Relaxed structures: P21/c NdSe2(100) on Pm-3m SrTiO3(100)

2 cells of NdSe2(100) on 5 of SrTiO3(100), with [001] along [012]; the film is strained by +4.3% and +3.8% in the plane and −2.6% along its normal. The learned potential PET-MAD placed the film on the substrate, for up to three pairs of terminations. DFT then relaxed up to 6 Å on each side of the interface, with the rest of the substrate held and the rest of the film rigid, and the same atoms of each slab alone.

The interface (24 Nd, 75 O, 48 Se, 25 Sr and 25 Ti atoms), relaxed in r2SCAN+rVV10:
197
Lattice="3.902 7.804 0 -7.804 3.902 0 0 0 56" pbc="T T F"
O -1.954 1.948 6.517
O -5.856 5.85 6.517
O -1.954 5.85 6.517
O 1.948 5.85 6.517
O -1.954 9.752 6.517
Sr -7.8 3.904 6.726
Sr -3.898 3.904 6.726
Sr 0.004 3.904 6.726
Sr -3.898 7.806 6.726
Sr 0.004 7.806 6.726
Ti -1.95 1.952 8.418
Ti -5.852 5.854 8.418
Ti -1.95 5.854 8.418
Ti 1.952 5.854 8.418
Ti -1.95 9.756 8.418
O -0.001 1.949 8.463
O -5.854 3.9 8.462
O -1.952 3.9 8.462
O 1.95 3.9 8.462
O -3.903 5.851 8.463
O -0.001 5.851 8.463
O -1.952 7.802 8.462
O 1.95 7.802 8.462
O -3.903 9.753 8.463
O -0.001 9.753 8.463
O -1.952 1.949 10.429
O -5.854 5.851 10.429
O -1.952 5.851 10.429
O 1.95 5.851 10.429
O -1.952 9.753 10.429
Sr -7.802 3.903 10.471
Sr -3.9 3.903 10.471
Sr 0.002 3.903 10.471
Sr -3.9 7.805 10.471
Sr 0.002 7.805 10.471
O -3.902 1.951 12.364
Ti -1.951 1.951 12.364
O 0 1.951 12.364
O -5.853 3.902 12.364
O -1.951 3.902 12.364
O 1.951 3.902 12.364
Ti -5.853 5.853 12.364
O -3.902 5.853 12.364
Ti -1.951 5.853 12.364
O 0 5.853 12.364
Ti 1.951 5.853 12.364
O -1.951 7.804 12.364
O 1.951 7.804 12.364
O -3.902 9.755 12.364
Ti -1.951 9.755 12.364
Sr 0 0 14.315
O -1.951 1.951 14.315
Sr -3.902 3.902 14.315
Sr 0 3.902 14.315
O -5.853 5.853 14.315
O -1.951 5.853 14.315
O 1.951 5.853 14.315
Sr -3.902 7.804 14.315
Sr 0 7.804 14.315
O -1.951 9.755 14.315
O -3.902 1.951 16.266
Ti -1.951 1.951 16.266
O 0 1.951 16.266
O -5.853 3.902 16.266
O -1.951 3.902 16.266
O 1.951 3.902 16.266
Ti -5.853 5.853 16.266
O -3.902 5.853 16.266
Ti -1.951 5.853 16.266
O 0 5.853 16.266
Ti 1.951 5.853 16.266
O -1.951 7.804 16.266
O 1.951 7.804 16.266
O -3.902 9.755 16.266
Ti -1.951 9.755 16.266
Sr 0 0 18.217
O -1.951 1.951 18.217
Sr -3.902 3.902 18.217
Sr 0 3.902 18.217
O -5.853 5.853 18.217
O -1.951 5.853 18.217
O 1.951 5.853 18.217
Sr -3.902 7.804 18.217
Sr 0 7.804 18.217
O -1.951 9.755 18.217
Ti -1.933 1.925 20.097
O -5.873 3.919 20.087
O -1.964 3.908 20.144
O -0.009 5.867 20.099
O 1.963 7.807 20.114
O -0.014 9.757 20.1
O -0.008 1.972 20.18
Ti -5.833 5.821 20.172
Ti -1.915 5.82 20.18
Ti 1.966 5.836 20.185
O -3.896 5.859 20.212
O -5.856 7.793 20.209
O -1.963 7.829 20.234
Ti -1.922 9.745 20.172
O -3.916 9.755 20.226
O -2.068 1.916 22.008
Sr -3.882 3.899 22.115
Sr 0.053 3.884 22.132
O 1.783 5.91 22.124
Sr 0.011 7.761 22.09
O -1.867 9.992 22.139
Sr -3.862 11.682 22.1
O -5.86 5.705 22.168
O -1.806 5.812 22.153
Sr -3.895 7.748 22.165
Ti -1.91 1.869 23.799
O -0.068 1.935 23.809
O -1.956 3.864 23.831
O -1.919 7.824 23.784
O 1.917 4.03 23.94
O 1.854 7.82 23.894
O -3.849 9.78 23.868
O -3.883 2.034 24.043
O -3.977 5.94 23.997
Ti -1.795 9.566 24.036
Ti -2.032 5.663 24.088
Ti -5.879 5.873 24.106
Ti 2.191 5.864 24.065
O -5.958 4.083 24.748
O -0.371 5.834 24.905
Se 1.026 2.816 26.591
Se 2.571 6.564 26.623
Se -3.076 4.766 26.697
Se -1.504 8.858 26.669
Nd -6.343 3.889 27.012
Nd -0.164 5.563 27.128
Nd -4.049 7.566 27.559
Nd -2.721 1.976 27.678
Se -0.618 1.043 29.577
Se -4.675 3.106 29.64
Se -1.88 6.572 29.62
Se -1.023 3.478 29.67
Se 1.983 4.623 29.714
Se 0.296 7.687 29.697
Se -4.963 5.54 29.764
Se -3.643 9.676 29.761
Nd 0.807 2.693 31.97
Nd -3.095 4.644 31.97
Nd 2.413 6.762 31.971
Nd -1.489 8.713 31.971
Se -2.369 1.79 32.714
Se -6.27 3.741 32.714
Se -0.304 5.633 32.712
Se -4.206 7.584 32.712
Se 0.682 2.73 34.937
Se -3.22 4.681 34.937
Se 2.514 6.687 34.937
Se -1.388 8.638 34.937
Nd -2.499 1.826 35.679
Nd -6.401 3.777 35.679
Nd -0.203 5.562 35.678
Nd -4.105 7.513 35.678
Se -0.635 1.02 37.931
Se -4.537 2.971 37.931
Se 1.94 4.62 37.931
Se -1.962 6.572 37.931
Se -1.065 3.475 37.987
Se -4.967 5.426 37.987
Se 0.26 7.685 37.986
Se -3.642 9.636 37.986
Nd 0.799 2.677 40.238
Nd -3.103 4.628 40.238
Nd 2.404 6.745 40.239
Nd -1.498 8.696 40.239
Se -2.377 1.773 40.982
Se -6.279 3.724 40.982
Se -0.312 5.617 40.98
Se -4.214 7.568 40.98
Se 0.674 2.713 43.205
Se -3.228 4.664 43.205
Se 2.506 6.671 43.205
Se -1.396 8.622 43.205
Nd -2.508 1.809 43.947
Nd -6.41 3.76 43.947
Nd -0.211 5.545 43.946
Nd -4.114 7.496 43.946
Se -0.645 0.991 46.259
Se -4.547 2.942 46.259
Se -1.054 3.424 46.318
Se 1.916 4.587 46.259
Se -4.956 5.375 46.318
Se -1.985 6.538 46.259
Se 0.206 7.671 46.32
Se -3.696 9.622 46.32
Nd 0.868 2.616 48.577
Nd -3.034 4.567 48.577
Nd 2.302 6.777 48.581
Nd -1.6 8.728 48.581
Se -2.569 1.706 49.43
Se -6.471 3.657 49.43
Se -0.258 5.428 49.422
Se -4.16 7.378 49.422

The strained slab of P21/c NdSe2(100) alone (24 Nd and 48 Se atoms), relaxed in r2SCAN+rVV10:
72
Lattice="3.902 7.804 0 -7.804 3.902 0 0 0 36" pbc="T T F"
Se 1.134 2.782 6.541
Se -2.768 4.733 6.541
Se 2.334 7.06 6.543
Se -1.568 9.011 6.543
Nd -2.762 1.877 7.484
Nd -6.664 3.828 7.484
Nd 0.045 5.35 7.482
Nd -3.857 7.301 7.482
Se -0.72 1.075 9.684
Se -4.622 3.026 9.684
Se 2.079 4.552 9.682
Se -1.823 6.504 9.682
Se -1.058 3.499 9.761
Se -4.96 5.45 9.761
Se 0.319 7.688 9.762
Se -3.583 9.639 9.762
Nd 0.824 2.675 12.008
Nd -3.078 4.626 12.008
Nd 2.43 6.743 12.009
Nd -1.472 8.694 12.009
Se -2.352 1.772 12.752
Se -6.253 3.723 12.752
Se -0.287 5.615 12.751
Se -4.189 7.566 12.751
Se 0.699 2.711 14.975
Se -3.203 4.662 14.975
Se 2.531 6.669 14.975
Se -1.371 8.62 14.975
Nd -2.482 1.807 15.717
Nd -6.384 3.758 15.717
Nd -0.186 5.543 15.716
Nd -4.088 7.494 15.716
Se -0.618 1.002 17.969
Se -4.52 2.953 17.969
Se -1.048 3.457 18.026
Se 1.957 4.602 17.969
Se -4.95 5.408 18.026
Se -1.945 6.553 17.969
Se 0.277 7.667 18.024
Se -3.625 9.617 18.024
Nd 0.816 2.659 20.276
Nd -3.087 4.609 20.276
Nd 2.421 6.727 20.277
Nd -1.481 8.678 20.277
Se -2.36 1.755 21.02
Se -6.262 3.706 21.02
Se -0.295 5.598 21.018
Se -4.197 7.549 21.018
Se 0.691 2.695 23.243
Se -3.211 4.646 23.243
Se 2.523 6.652 23.243
Se -1.379 8.604 23.243
Nd -2.491 1.791 23.985
Nd -6.393 3.742 23.985
Nd -0.194 5.527 23.984
Nd -4.096 7.478 23.984
Se -0.628 0.973 26.297
Se -4.53 2.924 26.297
Se 1.933 4.569 26.298
Se -1.968 6.52 26.298
Se -1.037 3.406 26.356
Se -4.939 5.357 26.356
Se 0.223 7.653 26.358
Se -3.679 9.604 26.358
Nd 0.885 2.598 28.615
Nd -3.017 4.549 28.615
Nd 2.319 6.759 28.619
Nd -1.583 8.71 28.619
Se -2.552 1.688 29.469
Se -6.454 3.639 29.469
Se -0.241 5.409 29.46
Se -4.143 7.36 29.46

The interface (24 Nd, 75 O, 48 Se, 25 Sr and 25 Ti atoms), relaxed in r2SCAN+rVV10:
197
Lattice="3.902 7.804 0 -7.804 3.902 0 0 0 57.6" pbc="T T F"
O -3.856 1.98 7.113
O 0.046 1.979 7.113
O -5.815 3.937 7.106
O -1.913 3.937 7.106
O -3.856 5.881 7.113
O 0.046 5.881 7.113
O -5.815 7.839 7.106
O -1.913 7.839 7.106
O 1.989 7.839 7.106
O -3.856 9.783 7.113
Ti -2.012 1.904 7.2
Ti -5.914 5.806 7.2
Ti -2.012 5.806 7.2
Ti 1.89 5.806 7.2
Ti -2.012 9.708 7.2
Sr -3.937 3.886 8.941
Sr -0.035 3.886 8.941
Sr -3.937 7.787 8.941
Sr -0.035 7.787 8.941
Sr 3.867 7.787 8.941
O -1.932 1.957 9.041
O -5.834 5.859 9.041
O -1.932 5.859 9.041
O 1.97 5.859 9.041
O -1.932 9.761 9.041
Ti -1.994 1.948 11.009
O -3.88 1.952 10.991
O 0.022 1.952 10.991
O -5.825 3.902 10.992
O -1.923 3.902 10.992
Ti -5.896 5.85 11.009
Ti -1.994 5.85 11.009
Ti 1.908 5.85 11.009
O -3.88 5.854 10.991
O 0.022 5.854 10.991
O -5.825 7.804 10.992
O -1.923 7.804 10.992
O 1.979 7.804 10.992
O -3.88 9.756 10.991
Ti -1.994 9.752 11.009
Sr 0 0 12.931
O -1.951 1.951 12.931
Sr -3.902 3.902 12.931
Sr 0 3.902 12.931
O -5.853 5.853 12.931
O -1.951 5.853 12.931
O 1.951 5.853 12.931
Sr -3.902 7.804 12.931
Sr 0 7.804 12.931
O -1.951 9.755 12.931
O -3.902 1.951 14.882
Ti -1.951 1.951 14.882
O 0 1.951 14.882
O -5.853 3.902 14.882
O -1.951 3.902 14.882
O 1.951 3.902 14.882
Ti -5.853 5.853 14.882
O -3.902 5.853 14.882
Ti -1.951 5.853 14.882
O 0 5.853 14.882
Ti 1.951 5.853 14.882
O -1.951 7.804 14.882
O 1.951 7.804 14.882
O -3.902 9.755 14.882
Ti -1.951 9.755 14.882
Sr 0 0 16.832
O -1.951 1.951 16.832
Sr -3.902 3.902 16.832
Sr 0 3.902 16.832
O -5.853 5.853 16.832
O -1.951 5.853 16.832
O 1.951 5.853 16.832
Sr -3.902 7.804 16.832
Sr 0 7.804 16.832
O -1.951 9.755 16.832
O -3.902 1.951 18.783
Ti -1.951 1.951 18.783
O 0 1.951 18.783
O -5.853 3.902 18.783
O -1.951 3.902 18.783
O 1.951 3.902 18.783
Ti -5.853 5.853 18.783
O -3.902 5.853 18.783
Ti -1.951 5.853 18.783
O 0 5.853 18.783
Ti 1.951 5.853 18.783
O -1.951 7.804 18.783
O 1.951 7.804 18.783
O -3.902 9.755 18.783
Ti -1.951 9.755 18.783
Sr -0.05 0.063 20.704
O -1.996 1.948 20.715
Sr -3.842 3.95 20.695
Sr 0 3.898 20.721
O -5.861 5.807 20.725
O -1.958 5.902 20.709
O 1.993 5.853 20.714
Sr -3.961 7.751 20.703
Sr 0.052 7.751 20.695
O -1.946 9.764 20.771
O -1.955 3.89 22.636
O -3.906 5.846 22.624
O -0.011 5.863 22.644
O 1.95 7.815 22.625
Ti -1.956 9.755 22.569
O 0.01 1.949 22.696
O 1.947 3.911 22.682
Ti -1.939 1.947 22.778
Ti -1.955 5.842 22.756
Ti -5.837 5.858 22.784
Ti 1.948 5.87 22.754
O -1.966 7.851 22.836
O -3.866 9.757 22.814
O -0.063 9.751 22.85
O -5.865 3.85 22.865
Sr -3.843 3.932 24.521
Sr 0.037 3.906 24.518
Sr -0.001 7.75 24.52
Sr -0.02 0.026 24.563
O -1.907 1.923 24.614
O -1.991 5.744 24.585
O -5.768 5.93 24.629
O 1.861 5.946 24.59
Sr -3.936 7.823 24.551
O -2.17 9.657 25.49
Se -0.78 6.814 27.498
Se 0.243 1.261 27.597
Se -3.506 3.47 27.582
Se -5.1 8.633 27.571
Nd -2.091 9.54 27.597
Nd -0.825 4.027 28.689
Nd -4.804 5.931 28.655
Nd 1.86 7.471 28.693
Se -3.074 7.623 30.731
Se -0.089 8.665 30.672
Se -3.802 10.465 30.659
Se -1.783 1.914 30.808
Se 1.165 3.144 30.8
Se -5.679 3.955 30.84
Se -2.768 5.159 30.763
Se 0.743 5.595 30.835
Nd 0.35 1.049 33.053
Nd -3.552 3 33.053
Nd -1.256 6.735 33.052
Nd -5.158 8.686 33.052
Se -0.53 3.881 33.796
Se -4.431 5.832 33.796
Se 1.535 7.724 33.794
Se -2.367 9.675 33.794
Se 0.451 0.974 36.019
Se -3.451 2.925 36.019
Se -1.381 6.771 36.019
Se -5.283 8.723 36.019
Nd -0.66 3.917 36.761
Nd -4.562 5.868 36.761
Nd 1.636 7.653 36.76
Nd -2.266 9.603 36.76
Se 1.204 3.111 39.013
Se -2.698 5.062 39.013
Se -0.123 8.662 39.013
Se -4.025 10.613 39.013
Se -1.803 1.972 39.068
Se -5.705 3.923 39.068
Se 0.774 5.566 39.07
Se -3.128 7.517 39.07
Nd 0.341 1.032 41.321
Nd -3.561 2.983 41.321
Nd -1.265 6.719 41.32
Nd -5.167 8.67 41.32
Se -0.538 3.864 42.064
Se -4.44 5.815 42.064
Se 1.527 7.708 42.062
Se -2.375 9.659 42.062
Se 0.443 0.958 44.287
Se -3.459 2.909 44.287
Se -1.389 6.755 44.287
Se -5.291 8.706 44.287
Nd -0.669 3.9 45.029
Nd -4.571 5.851 45.029
Nd 1.627 7.636 45.028
Nd -2.275 9.587 45.028
Se 1.194 3.082 47.341
Se -2.708 5.033 47.341
Se -0.147 8.629 47.342
Se -4.048 10.58 47.342
Se -1.857 1.958 47.402
Se -5.759 3.909 47.402
Se 0.785 5.515 47.4
Se -3.117 7.466 47.4
Nd 0.239 1.064 49.663
Nd -3.663 3.015 49.663
Nd -1.195 6.658 49.659
Nd -5.097 8.609 49.659
Se -0.73 3.797 50.513
Se -4.632 5.748 50.513
Se 1.581 7.518 50.504
Se -2.321 9.469 50.504
